Relaxed point defects in YCuO2 (P63/mmc)

Each is one defect in a periodic cell, named by the atoms that it adds and removes. Nearby atoms may have rearranged, and its site needn't be the most stable one. Unless it was free, the lattice is the bulk crystal's, which may come from another functional.

One O vacancy (Cu18O35Y18, charge +2), loosely relaxed in r2SCAN:
71
Lattice="10.5989 0 0 5.2995 9.1789 0 0 0 11.3298" pbc="T T T"
Y 3.514 0.012 0.01
Y 7.04 0.013 0.022
Y 5.278 3.076 0.04
Y 7.045 6.135 0.034
Y 10.575 6.139 0.021
Y 14.098 6.142 0.111
O 3.464 2.095 1.01
O 7.09 2.098 0.981
O 12.334 5.045 1.018
O 5.293 5.108 1.035
O 8.793 5.054 0.98
O 6.988 8.19 1.009
O 10.571 8.178 1.038
O 14.164 8.219 1.02
Cu 3.416 2.048 2.819
Cu 7.039 2.051 2.797
Cu 5.303 5.101 2.837
Cu 8.802 5.118 2.796
Cu 12.348 5.053 2.838
Cu 7.008 8.243 2.818
Cu 14.162 8.207 2.84
Cu 10.59 8.166 2.855
Cu 1.102 1.384 3.183
O 3.499 2.03 4.625
O 7.054 2.01 4.604
O 10.646 2.01 4.574
O 5.301 5.096 4.633
O 8.845 5.121 4.603
O 12.344 5.082 4.649
O 7.055 8.19 4.624
O 10.591 8.162 4.665
O 14.133 8.187 4.65
Y 8.853 3.047 5.554
Y 5.31 3.056 5.647
Y 7.071 6.111 5.648
Y 14.126 6.125 5.629
Y 7.059 0 5.697
Y 10.579 0 5.747
Y 12.353 3.075 5.742
Y 10.594 6.122 5.693
Y 8.838 9.175 5.716
O 7.098 4.061 6.626
O 1.77 1.019 6.742
O 5.292 1.04 6.71
O 8.827 1.064 6.706
O 3.554 4.088 6.669
O 10.559 4.063 6.704
O 5.303 7.117 6.672
O 8.813 7.135 6.707
O 12.375 7.131 6.711
Cu 7.026 4.1 8.428
Cu 5.28 1.046 8.525
Cu 1.695 1.061 8.548
Cu 8.874 1.097 8.518
Cu 10.552 4.007 8.516
Cu 3.59 4.138 8.469
Cu 5.275 7.067 8.471
Cu 8.804 7.143 8.521
Cu 12.372 7.134 8.529
O 6.964 4.139 10.245
O 5.269 1.045 10.345
O 3.581 4.157 10.285
O 5.257 7.064 10.285
O 8.8 7.157 10.341
O 1.673 1.077 10.378
O 8.872 1.07 10.352
O 10.576 4.023 10.35
O 12.361 7.144 10.354
Y 1.882 3.169 11.12
Y 8.666 3.158 11.106
Y 5.267 9.026 11.125

One O vacancy (Cu18O35Y18, charge +1, atomic moments summing to 0.6 μB), loosely relaxed in r2SCAN:
71
Lattice="10.5989 0 0 5.2995 9.1789 0 0 0 11.3298" pbc="T T T"
Y 5.301 3.05 0.017
Y 7.075 6.121 0.018
Y 10.604 6.115 0.019
Y 14.126 6.121 0.027
Y 12.37 9.177 0.019
O 3.547 2.039 1.012
O 7.085 2.061 1.003
O 5.306 5.095 1.009
O 8.823 5.071 1.003
O 12.376 5.089 1.028
O 7.071 8.146 1.009
O 10.6 8.157 1.031
O 14.147 8.155 1.026
Cu 11.191 1.699 2.803
Cu 3.289 1.999 2.82
Cu 7.073 2.035 2.817
Cu 12.353 5.045 2.844
Cu 5.289 5.105 2.819
Cu 8.839 5.095 2.817
Cu 10.6 8.162 2.849
Cu 14.17 8.203 2.842
Cu 6.98 8.395 2.818
O 3.484 2.033 4.633
O 7.058 2.025 4.625
O 10.616 2.032 4.579
O 5.28 5.111 4.622
O 8.841 5.114 4.625
O 7.048 8.206 4.631
O 12.341 5.096 4.656
O 10.585 8.167 4.662
O 14.121 8.183 4.654
Y 5.287 3.066 5.628
Y 8.842 3.056 5.607
Y 7.055 6.129 5.629
Y 3.518 0.01 5.695
Y 7.056 0.008 5.691
Y 10.586 0.022 5.689
Y 12.342 3.062 5.693
Y 10.587 6.126 5.69
Y 14.121 6.128 5.656
O 7.064 4.083 6.641
O 1.753 1.029 6.735
O 5.286 1.05 6.69
O 8.825 1.052 6.715
O 3.537 4.085 6.68
O 10.569 4.074 6.716
O 5.299 7.137 6.678
O 8.803 7.139 6.69
O 12.363 7.142 6.703
Cu 7.059 4.082 8.449
Cu 5.299 1.041 8.502
Cu 1.695 1.062 8.546
Cu 8.898 1.077 8.532
Cu 10.584 3.993 8.534
Cu 3.538 4.079 8.487
Cu 5.303 7.135 8.486
Cu 8.814 7.129 8.502
Cu 12.367 7.137 8.515
O 5.311 1.019 10.318
O 3.544 4.082 10.306
O 7.041 4.09 10.27
O 5.3 7.124 10.305
O 8.839 7.128 10.317
O 12.368 7.137 10.331
O 1.706 1.057 10.374
O 8.905 1.052 10.368
O 10.609 3.998 10.37
Y 8.731 3.118 11.219
Y 1.856 3.102 11.293
Y 5.308 9.08 11.286
Y 8.843 9.173 11.321

One Y vacancy (Cu18O36Y17, charge -3), relaxed in r2SCAN:
71
Lattice="10.5989 0 0 5.2995 9.1789 0 0 0 11.3298" pbc="T T T"
Y 10.597 6.122 0.005
O 8.836 5.103 0.996
O 12.36 5.103 0.998
O 10.598 8.156 0.999
O 3.552 2.053 1.074
O 7.045 2.052 1.074
O 10.6 2.38 1.137
O 5.299 5.079 1.072
O 7.358 7.994 1.139
O 13.844 7.995 1.138
Cu 8.83 5.102 2.801
Cu 12.367 5.103 2.803
Cu 10.599 8.161 2.803
Cu 3.575 2.066 2.871
Cu 7.021 2.067 2.87
Cu 10.6 2.24 2.895
Cu 5.299 5.052 2.869
Cu 7.238 8.062 2.897
Cu 13.961 8.06 2.897
O 8.811 5.089 4.623
O 12.384 5.089 4.625
O 10.597 8.183 4.625
O 10.597 2.038 4.692
O 3.56 2.056 4.687
O 7.036 2.058 4.686
O 5.298 5.068 4.686
O 7.062 8.162 4.694
O 14.132 8.161 4.694
Y 10.597 6.12 5.579
Y 3.534 0.001 5.663
Y 7.063 0.002 5.662
Y 10.598 0.001 5.665
Y 5.299 3.061 5.746
Y 8.83 3.063 5.662
Y 12.365 3.062 5.661
Y 7.066 6.119 5.662
Y 14.131 6.12 5.664
O 1.765 1.021 6.632
O 8.834 1.021 6.631
O 10.598 4.113 6.635
O 5.3 7.143 6.633
O 8.86 7.124 6.634
O 12.337 7.125 6.634
O 5.299 0.998 6.696
O 3.512 4.093 6.696
O 7.085 4.093 6.698
Cu 1.937 1.122 8.429
Cu 8.656 1.121 8.429
Cu 5.297 6.946 8.431
Cu 5.298 1.02 8.518
Cu 3.529 4.079 8.518
Cu 7.067 4.08 8.52
Cu 10.598 4.129 8.452
Cu 8.874 7.115 8.45
Cu 12.323 7.117 8.45
O 2.053 1.187 10.188
O 8.539 1.189 10.187
O 10.599 4.103 10.248
O 5.297 6.806 10.189
O 8.852 7.13 10.247
O 12.345 7.13 10.247
O 5.299 1.026 10.323
O 3.537 4.08 10.323
O 7.061 4.081 10.325
Y 3.47 0.001 11.325
Y 7.127 -0.001 11.325
Y 1.737 3.007 11.324
Y 8.862 3.007 11.324
Y 5.299 3.061 11.311
Y 7.035 6.178 11.325
Y 14.16 6.176 11.325

One Y vacancy (Cu18O36Y17, charge -2, atomic moments summing to 1 μB), relaxed in r2SCAN:
71
Lattice="10.5989 0 0 5.2995 9.1789 0 0 0 11.3298" pbc="T T T"
Y 10.597 6.119 0.001
O 8.834 5.103 0.998
O 12.361 5.103 1
O 10.597 8.157 1
O 3.551 2.051 1.068
O 7.048 2.05 1.067
O 10.6 2.368 1.14
O 5.299 5.084 1.068
O 7.347 8.001 1.139
O 13.853 8.001 1.139
Cu 8.828 5.1 2.803
Cu 12.367 5.1 2.804
Cu 10.597 8.161 2.803
Cu 3.573 2.065 2.865
Cu 7.023 2.066 2.864
Cu 10.6 2.218 2.889
Cu 5.301 5.058 2.865
Cu 7.22 8.073 2.889
Cu 13.978 8.071 2.889
O 8.814 5.091 4.623
O 12.381 5.092 4.624
O 10.597 8.18 4.623
O 10.597 2.035 4.684
O 3.553 2.052 4.68
O 7.043 2.053 4.68
O 5.298 5.077 4.681
O 7.06 8.163 4.684
O 14.135 8.162 4.685
Y 10.597 6.121 5.594
Y 3.539 0.002 5.662
Y 7.058 0.001 5.662
Y 10.598 0.002 5.665
Y 5.3 3.061 5.729
Y 8.827 3.069 5.661
Y 12.369 3.067 5.659
Y 7.07 6.114 5.663
Y 14.127 6.115 5.666
O 1.763 1.021 6.641
O 8.836 1.02 6.642
O 10.599 4.105 6.641
O 5.3 7.146 6.642
O 8.853 7.13 6.641
O 12.343 7.13 6.641
O 5.3 1.002 6.698
O 3.516 4.091 6.697
O 7.082 4.091 6.697
Cu 1.92 1.112 8.437
Cu 8.676 1.109 8.437
Cu 5.297 6.964 8.437
Cu 5.299 1.02 8.517
Cu 3.529 4.082 8.516
Cu 7.069 4.082 8.517
Cu 10.596 4.124 8.457
Cu 8.872 7.117 8.457
Cu 12.324 7.117 8.456
O 2.042 1.181 10.187
O 8.551 1.18 10.186
O 5.296 6.814 10.186
O 5.3 1.025 10.32
O 3.536 4.081 10.32
O 7.063 4.08 10.321
O 10.598 4.097 10.253
O 8.848 7.132 10.253
O 12.347 7.132 10.253
Y 3.477 0.003 11.325
Y 1.742 3.014 11.326
Y 8.858 3.013 11.326
Y 5.3 3.063 11.316
Y 7.038 6.17 11.324
Y 14.155 6.169 11.325
Y 12.419 9.177 11.327

One Cu vacancy (Cu17O36Y18, charge -1), loosely relaxed in r2SCAN:
71
Lattice="10.5989 0 0 5.2995 9.1789 0 0 0 11.3298" pbc="T T T"
Y 3.533 0 -0.001
Y 7.067 0.001 -0.001
Y 10.599 0.051 0.043
Y 8.878 3.034 0.043
Y 12.32 3.035 0.043
O 10.599 2.038 0.949
O 3.549 2.038 1.023
O 7.05 2.038 1.022
O 5.299 5.099 1.015
O 8.826 5.114 1.023
O 12.372 5.114 1.024
O 7.075 8.145 1.023
O 14.122 8.145 1.023
O 10.599 8.158 1.023
Cu 3.626 2.034 2.831
Cu 6.974 2.034 2.83
Cu 5.299 5.098 2.83
Cu 8.793 5.181 2.831
Cu 12.406 5.182 2.832
Cu 7.116 8.084 2.831
Cu 14.081 8.083 2.831
Cu 10.599 8.16 2.831
O 3.55 2.038 4.64
O 7.048 2.037 4.639
O 5.298 5.098 4.645
O 8.825 5.114 4.639
O 12.372 5.114 4.641
O 7.075 8.144 4.639
O 14.121 8.145 4.639
O 10.598 8.158 4.639
O 10.597 2.04 4.717
Y 10.6 0.048 5.619
Y 8.873 3.036 5.619
Y 12.323 3.034 5.619
Y 3.532 0.001 5.664
Y 7.066 0.001 5.663
Y 5.3 3.064 5.692
Y 3.537 6.117 5.691
Y 7.062 6.116 5.69
Y 10.598 6.118 5.663
O 1.794 1.003 6.688
O 5.3 1.013 6.685
O 8.806 1.004 6.687
O 3.526 4.076 6.686
O 7.073 4.076 6.688
O 10.599 4.112 6.686
O 5.3 7.147 6.686
O 8.839 7.143 6.685
O 12.359 7.143 6.684
Cu 1.809 0.995 8.497
Cu 5.299 1.007 8.496
Cu 8.789 0.995 8.495
Cu 3.53 4.077 8.496
Cu 7.068 4.077 8.498
Cu 10.599 4.128 8.495
Cu 5.299 7.141 8.497
Cu 8.842 7.144 8.496
Cu 12.355 7.145 8.495
O 1.795 1.003 10.305
O 5.3 1.011 10.307
O 8.804 1.003 10.304
O 3.525 4.075 10.306
O 7.073 4.075 10.308
O 10.599 4.112 10.303
O 5.3 7.147 10.308
O 8.839 7.143 10.307
O 12.359 7.143 10.307
Y 5.299 3.062 11.3
Y 3.535 6.117 11.301
Y 7.063 6.117 11.302
Y 10.599 6.117 11.328

One interstitial O atom (Cu18O37Y18, charge -1, atomic moments summing to 1 μB), relaxed in r2SCAN:
73
Lattice="10.5989 0 0 5.2995 9.1789 0 0 0 11.3298" pbc="T T T"
Y 5.295 3.056 0.092
Y 10.599 6.119 0.114
Y 0.013 0.005 0.387
O 3.491 2.015 1.008
O 7.102 2.022 1.007
O 10.587 2.204 0.982
O 5.303 5.138 1.007
O 8.784 5.071 1.003
O 12.409 5.069 1.003
O 7.203 8.063 0.983
O 14.02 8.092 0.981
O 10.595 8.21 1.004
O 0.174 0.098 2.819
Cu 3.499 2.022 2.824
Cu 7.118 2.014 2.823
Cu 10.552 2.094 2.819
Cu 8.768 5.064 2.821
Cu 12.434 5.081 2.82
Cu 5.299 5.164 2.824
Cu 7.086 8.086 2.819
Cu 14.029 8.084 2.815
Cu 10.612 8.224 2.821
O 3.491 2.015 4.64
O 7.103 2.022 4.64
O 5.302 5.141 4.641
O 8.787 5.072 4.638
O 12.406 5.071 4.637
O 10.596 8.208 4.637
O 10.586 2.207 4.657
O 7.205 8.064 4.657
O 14.019 8.092 4.65
Y 0.012 0.007 5.249
Y 10.6 6.12 5.534
Y 5.296 3.057 5.556
Y 8.836 3.056 5.743
Y 12.358 3.06 5.737
Y 7.067 6.124 5.743
Y 14.133 6.134 5.719
Y 8.829 9.171 5.738
Y 12.38 9.173 5.718
O 1.693 0.977 6.647
O 8.909 0.975 6.649
O 5.299 7.226 6.648
O 5.304 1.067 6.681
O 7.014 4.05 6.685
O 3.577 4.059 6.681
O 10.6 4.151 6.689
O 8.895 7.104 6.69
O 12.311 7.109 6.684
Cu 1.634 0.942 8.481
Cu 8.962 0.943 8.481
Cu 5.303 1.088 8.489
Cu 3.596 4.047 8.488
Cu 6.986 4.033 8.489
Cu 10.601 4.182 8.491
Cu 8.925 7.09 8.491
Cu 12.281 7.092 8.49
Cu 5.299 7.288 8.48
O 1.692 0.976 10.314
O 8.908 0.975 10.314
O 5.301 1.067 10.296
O 7.013 4.048 10.293
O 3.576 4.056 10.295
O 10.598 4.148 10.292
O 8.894 7.103 10.292
O 12.311 7.107 10.295
O 5.299 7.226 10.312
Y 8.834 3.05 11.232
Y 12.36 3.054 11.236
Y 7.059 6.124 11.23
Y 8.825 9.175 11.237
Y 3.541 6.132 11.252
Y 12.381 9.177 11.253

One interstitial Y atom (Cu18O36Y19, charge +3), loosely relaxed in r2SCAN:
73
Lattice="10.5989 0 0 5.2995 9.1789 0 0 0 11.3298" pbc="T T T"
O 7.068 2.058 1.005
O 5.317 5.092 1.003
O 8.819 5.089 1.002
O 12.366 5.073 0.985
O 10.577 8.173 0.984
O 14.152 8.172 0.983
O 3.35 1.911 1.204
O 10.774 1.942 1.152
O 7.075 8.377 1.2
Y 1.821 0.985 2.793
Cu 7.017 2.127 2.805
Cu 4.385 2.292 2.807
Cu 9.981 2.384 2.8
Cu 5.413 5.076 2.807
Cu 8.729 5.1 2.805
Cu 12.351 5.091 2.798
Cu 7.078 7.278 2.807
Cu 10.571 8.191 2.798
Cu 14.14 8.172 2.797
O 3.336 1.918 4.392
O 7.062 8.388 4.399
O 10.737 1.961 4.465
O 7.057 2.065 4.606
O 5.312 5.096 4.61
O 8.807 5.096 4.608
O 12.357 5.083 4.611
O 10.571 8.177 4.612
O 14.139 8.175 4.61
Y 10.601 6.13 5.621
Y 14.116 6.131 5.62
Y 12.357 9.172 5.627
Y 5.307 3.075 5.665
Y 8.825 3.069 5.66
Y 12.359 3.09 5.726
Y 7.06 6.106 5.668
Y 8.845 9.172 5.734
Y 15.869 9.171 5.725
O 5.287 1.057 6.644
O 8.825 1.051 6.647
O 3.549 4.067 6.642
O 7.061 4.082 6.646
O 10.575 4.073 6.647
O 5.319 7.134 6.644
O 8.801 7.134 6.644
O 12.359 7.144 6.649
O 1.758 1.026 6.657
Cu 1.763 1.023 8.464
Cu 5.286 1.078 8.464
Cu 8.833 1.069 8.466
Cu 3.57 4.046 8.463
Cu 7.062 4.081 8.467
Cu 10.562 4.053 8.466
Cu 5.346 7.126 8.464
Cu 8.78 7.124 8.464
Cu 12.362 7.141 8.467
O 1.767 1.02 10.27
O 5.298 1.056 10.285
O 8.834 1.05 10.287
O 3.564 4.061 10.285
O 7.064 4.08 10.287
O 10.578 4.064 10.287
O 5.33 7.124 10.286
O 8.806 7.121 10.284
O 12.366 7.139 10.287
Y 12.371 3.088 11.192
Y 8.858 9.162 11.181
Y 15.878 9.162 11.194
Y 5.314 3.069 11.281
Y 8.819 3.071 11.27
Y 7.068 6.103 11.279
Y 10.607 6.123 11.312
Y 14.127 6.122 11.311
Y 12.365 9.171 11.307

One interstitial Y atom (Cu18O36Y19, charge +2, atomic moments summing to 0.6 μB), loosely relaxed in r2SCAN:
73
Lattice="10.5989 0 0 5.2995 9.1789 0 0 0 11.3298" pbc="T T T"
Y 8.828 3.041 0.01
Y 7.058 6.092 0.071
O 7.038 2.031 0.996
O 5.261 5.04 0.981
O 8.863 5.068 0.983
O 12.35 5.085 0.983
O 10.577 8.137 0.983
O 14.147 8.153 0.988
O 3.375 1.956 1.173
O 10.813 1.952 1.231
O 7.058 8.468 1.239
Y 1.754 1.005 2.804
Cu 6.911 2.112 2.802
Cu 4.183 2.598 2.804
Cu 10.318 3.09 2.805
Cu 5.412 5.021 2.799
Cu 12.257 5.008 2.803
Cu 8.779 5.093 2.799
Cu 7.1 7.189 2.798
Cu 10.578 8.115 2.801
Cu 14.137 8.13 2.801
O 10.813 1.948 4.376
O 3.378 1.955 4.435
O 7.059 8.464 4.362
O 7.037 2.032 4.607
O 5.26 5.041 4.617
O 8.862 5.067 4.615
O 12.348 5.085 4.623
O 10.577 8.136 4.619
O 14.146 8.154 4.614
Y 7.058 6.095 5.527
Y 8.821 3.048 5.596
Y 3.534 6.115 5.633
Y 12.36 9.16 5.613
Y 5.306 3.053 5.675
Y 12.364 3.073 5.717
Y 10.59 6.11 5.672
Y 8.839 9.159 5.705
Y 15.889 9.165 5.702
O 5.289 1.018 6.646
O 8.841 1.042 6.634
O 10.565 4.024 6.646
O 7.084 4.084 6.629
O 5.355 7.127 6.632
O 8.758 7.123 6.636
O 1.764 1.015 6.662
O 3.542 4.058 6.653
O 12.37 7.133 6.651
Cu 1.763 1.011 8.467
Cu 5.276 1.026 8.464
Cu 8.854 1.069 8.462
Cu 3.545 4.04 8.466
Cu 10.542 3.991 8.465
Cu 7.101 4.096 8.467
Cu 5.39 7.127 8.467
Cu 8.715 7.123 8.465
Cu 12.374 7.136 8.463
O 1.764 1.016 10.271
O 5.289 1.016 10.282
O 8.838 1.042 10.291
O 10.564 4.024 10.284
O 3.542 4.056 10.279
O 7.086 4.08 10.305
O 5.354 7.129 10.302
O 8.76 7.124 10.296
O 12.37 7.134 10.275
Y 12.363 3.074 11.217
Y 8.841 9.162 11.228
Y 15.885 9.171 11.23
Y 5.305 3.048 11.256
Y 3.53 6.114 11.298
Y 10.597 6.112 11.259
Y 12.361 9.158 11.317

O in place of one Y atom (Cu18O37Y17, charge -1, atomic moments summing to 2 μB), loosely relaxed in r2SCAN:
72
Lattice="10.5989 0 0 5.2995 9.1789 0 0 0 11.3298" pbc="T T T"
Y 8.889 3.049 0.01
Y 5.336 3.08 0.002
Y 10.637 6.14 0.015
Y 7.087 6.172 0.011
O 14.485 8.36 0.555
O 3.576 2.063 1.045
O 8.868 5.117 1.004
O 12.394 5.082 0.992
O 10.6 8.191 0.992
O 7.085 2.04 1.059
O 10.639 2.373 1.13
O 5.31 5.115 1.06
O 7.378 8.024 1.13
O 13.371 7.72 1.367
Cu 3.596 2.078 2.842
Cu 8.864 5.121 2.8
Cu 12.422 5.127 2.798
Cu 10.647 8.193 2.797
Cu 7.055 2.049 2.854
Cu 10.653 2.24 2.871
Cu 5.308 5.09 2.856
Cu 7.267 8.101 2.872
Cu 13.742 7.933 3.08
O 8.854 5.114 4.612
O 12.43 5.113 4.621
O 10.641 8.208 4.621
O 3.58 2.068 4.655
O 7.083 2.056 4.667
O 10.643 2.054 4.658
O 5.322 5.109 4.67
O 7.097 8.189 4.659
O 14.183 8.189 4.774
Y 3.576 0.023 5.647
Y 8.865 3.095 5.631
Y 7.111 6.132 5.634
Y 10.635 6.141 5.583
Y 0.052 0.031 5.665
Y 7.086 0.025 5.702
Y 1.807 3.09 5.65
Y 5.334 3.08 5.679
Y 3.563 6.127 5.704
O 1.808 1.046 6.642
O 8.887 1.067 6.624
O 10.629 4.122 6.631
O 8.884 7.149 6.631
O 12.36 7.138 6.639
O 5.364 7.168 6.629
O 5.32 1.041 6.688
O 3.563 4.089 6.689
O 7.115 4.108 6.687
Cu 1.95 1.126 8.433
Cu 8.667 1.224 8.39
Cu 10.62 4.147 8.448
Cu 5.387 6.908 8.395
Cu 8.901 7.118 8.448
Cu 12.321 7.114 8.443
Cu 5.328 1.061 8.501
Cu 3.579 4.08 8.502
Cu 7.108 4.095 8.513
O 8.509 1.301 10.11
O 5.381 6.72 10.113
O 2.046 1.179 10.177
O 10.623 4.118 10.247
O 8.879 7.138 10.245
O 12.351 7.13 10.231
O 5.33 1.054 10.299
O 3.579 4.089 10.299
O 7.099 4.098 10.32
Y 3.515 0.018 11.3
Y 7.129 0.02 11.257
Y 1.774 3.033 11.301
Y 3.582 6.162 11.261

O in place of one Y atom (Cu18O37Y17, charge -3), loosely relaxed in r2SCAN:
72
Lattice="10.5989 0 0 5.2995 9.1789 0 0 0 11.3298" pbc="T T T"
Y 8.857 3.003 0.017
Y 12.328 3.008 0.016
Y 10.592 6.135 0.005
Y 7.048 6.174 0.08
Y 14.134 6.178 0.082
O 8.846 5.107 1.021
O 12.339 5.113 1.024
O 10.592 8.16 0.995
O 3.554 2.058 1.088
O 7.026 2.058 1.084
O 10.594 2.366 1.149
O 5.291 5.047 1.094
O 7.497 7.969 1.217
O 13.712 7.994 1.202
Cu 8.86 5.121 2.821
Cu 12.326 5.122 2.824
Cu 10.587 8.18 2.808
Cu 3.579 2.089 2.887
Cu 7.003 2.091 2.882
Cu 10.591 2.274 2.907
Cu 5.29 5.034 2.884
Cu 13.872 8.09 2.941
Cu 7.324 8.081 2.952
O 8.828 5.119 4.638
O 12.353 5.119 4.64
O 10.586 8.22 4.637
O 3.553 2.102 4.706
O 7.027 2.106 4.702
O 10.59 2.102 4.705
O 5.293 5.087 4.691
O 7.064 8.228 4.722
O 14.116 8.223 4.715
Y 10.59 0.067 5.649
Y 7.074 6.156 5.61
Y 10.59 6.165 5.615
Y 14.109 6.157 5.608
Y 3.531 0.047 5.688
Y 7.051 0.047 5.674
Y 8.821 3.107 5.691
Y 12.359 3.106 5.691
Y 5.293 3.104 5.775
O 5.291 7.198 6.545
O 1.752 1.066 6.647
O 8.83 1.062 6.642
O 8.839 7.158 6.646
O 12.345 7.162 6.641
O 5.294 1.041 6.709
O 3.503 4.155 6.707
O 7.08 4.155 6.711
O 10.59 4.154 6.665
Cu 5.287 6.698 8.243
Cu 1.929 1.159 8.443
Cu 8.644 1.163 8.436
Cu 5.289 1.046 8.525
Cu 3.505 4.115 8.533
Cu 7.078 4.116 8.537
Cu 10.59 4.149 8.479
Cu 8.844 7.118 8.46
Cu 12.339 7.121 8.456
O 5.285 6.228 9.946
O 2.039 1.193 10.202
O 8.523 1.204 10.192
O 5.285 1.032 10.324
O 3.495 4.074 10.339
O 7.089 4.078 10.345
O 10.591 4.107 10.273
O 8.819 7.121 10.254
O 12.365 7.121 10.252
O 5.298 7.505 10.788
Y 3.469 0.012 11.326
Y 7.106 0.012 11.321
Y 5.29 3.073 11.293

O in place of one Y atom (Cu18O37Y17, charge -2, atomic moments summing to 1 μB), loosely relaxed in r2SCAN:
72
Lattice="10.5989 0 0 5.2995 9.1789 0 0 0 11.3298" pbc="T T T"
Y 8.893 3.039 0.002
Y 10.638 6.14 0.023
Y 7.08 6.18 0.001
O 14.476 8.357 0.566
O 3.578 2.064 1.049
O 8.866 5.117 0.999
O 12.397 5.08 0.991
O 10.599 8.194 0.989
O 7.082 2.042 1.063
O 10.635 2.379 1.13
O 5.311 5.111 1.064
O 7.38 8.019 1.129
O 13.355 7.712 1.374
Cu 3.602 2.081 2.845
Cu 8.865 5.121 2.797
Cu 12.423 5.124 2.798
Cu 10.646 8.196 2.796
Cu 7.052 2.054 2.858
Cu 10.649 2.247 2.877
Cu 5.308 5.083 2.86
Cu 7.269 8.097 2.876
Cu 13.734 7.927 3.086
O 8.853 5.113 4.611
O 12.436 5.115 4.623
O 10.646 8.213 4.621
O 3.587 2.072 4.659
O 7.079 2.057 4.672
O 10.642 2.055 4.668
O 5.321 5.104 4.675
O 7.098 8.19 4.668
O 14.18 8.188 4.779
Y 3.576 0.023 5.644
Y 1.806 3.087 5.645
Y 8.866 3.092 5.634
Y 7.11 6.135 5.637
Y 10.635 6.142 5.569
Y 0.053 0.032 5.668
Y 7.089 0.029 5.711
Y 5.338 3.082 5.694
Y 3.569 6.128 5.714
O 1.811 1.048 6.633
O 8.889 1.065 6.614
O 10.632 4.128 6.625
O 8.891 7.148 6.625
O 12.356 7.136 6.637
O 5.365 7.17 6.616
O 5.317 1.039 6.688
O 3.559 4.087 6.688
O 7.119 4.111 6.684
Cu 1.96 1.133 8.427
Cu 8.665 1.215 8.384
Cu 10.622 4.152 8.443
Cu 5.38 6.902 8.386
Cu 8.909 7.122 8.443
Cu 12.32 7.114 8.443
Cu 5.322 1.061 8.503
Cu 3.577 4.076 8.503
Cu 7.105 4.095 8.511
O 8.499 1.305 10.111
O 5.379 6.705 10.113
O 2.057 1.187 10.176
O 10.625 4.124 10.242
O 8.886 7.137 10.241
O 12.351 7.13 10.231
O 5.328 1.052 10.302
O 3.575 4.087 10.302
O 7.097 4.096 10.322
Y 3.503 0.016 11.303
Y 7.14 0.025 11.254
Y 1.766 3.025 11.305
Y 5.337 3.081 11.323
Y 3.592 6.169 11.256

O in place of one Cu atom (Cu17O37Y18, charge -1), loosely relaxed in r2SCAN:
72
Lattice="10.5989 0 0 5.2995 9.1789 0 0 0 11.3298" pbc="T T T"
Y 10.602 0.029 0.037
Y 8.88 3.02 0.017
Y 12.321 3.019 0.019
Y 3.534 6.096 0.01
Y 7.069 6.096 0.01
Y 8.831 9.162 0.005
Y 12.371 9.163 0.005
O 10.601 2.02 0.894
O 3.559 2.036 0.986
O 7.044 2.036 0.986
O 5.301 5.055 1.023
O 8.843 5.086 1.009
O 12.359 5.086 1.01
O 7.076 8.137 1.042
O 10.601 8.135 1.016
O 14.126 8.138 1.041
Cu 3.661 2.022 2.793
Cu 6.942 2.023 2.792
Cu 5.301 5.069 2.842
Cu 8.804 5.217 2.816
Cu 12.394 5.219 2.817
Cu 10.6 8.128 2.827
Cu 7.098 8.071 2.855
Cu 14.103 8.07 2.855
O 10.606 3.116 3.942
O 10.599 1.765 4.557
O 3.566 2.02 4.6
O 7.033 2.021 4.6
O 8.79 5.202 4.63
O 12.405 5.202 4.631
O 10.598 8.143 4.638
O 5.299 5.091 4.662
O 7.048 8.129 4.67
O 14.151 8.128 4.671
Y 8.877 3.057 5.472
Y 12.324 3.055 5.476
Y 8.826 9.173 5.644
Y 12.373 9.173 5.642
Y 5.299 3.049 5.682
Y 3.53 6.1 5.702
Y 7.07 6.103 5.699
Y 10.598 6.103 5.666
Y 5.301 9.126 5.763
O 3.479 4.029 6.645
O 7.121 4.03 6.641
O 10.6 4.027 6.633
O 1.788 1.041 6.658
O 5.301 1.001 6.667
O 8.812 1.043 6.656
O 5.298 7.116 6.734
O 8.843 7.151 6.696
O 12.355 7.151 6.695
Cu 10.6 4.06 8.448
Cu 1.816 1.015 8.471
Cu 5.3 0.98 8.478
Cu 8.784 1.013 8.469
Cu 3.486 4.044 8.462
Cu 7.114 4.046 8.458
Cu 5.299 7.112 8.542
Cu 8.836 7.147 8.503
Cu 12.363 7.149 8.502
O 1.802 0.978 10.282
O 5.301 0.978 10.289
O 8.802 0.976 10.28
O 3.52 4.078 10.276
O 7.08 4.08 10.272
O 10.602 4.097 10.26
O 5.302 7.115 10.344
O 8.827 7.128 10.313
O 12.376 7.128 10.311
Y 5.303 3.05 11.246
Y 10.602 6.097 11.307
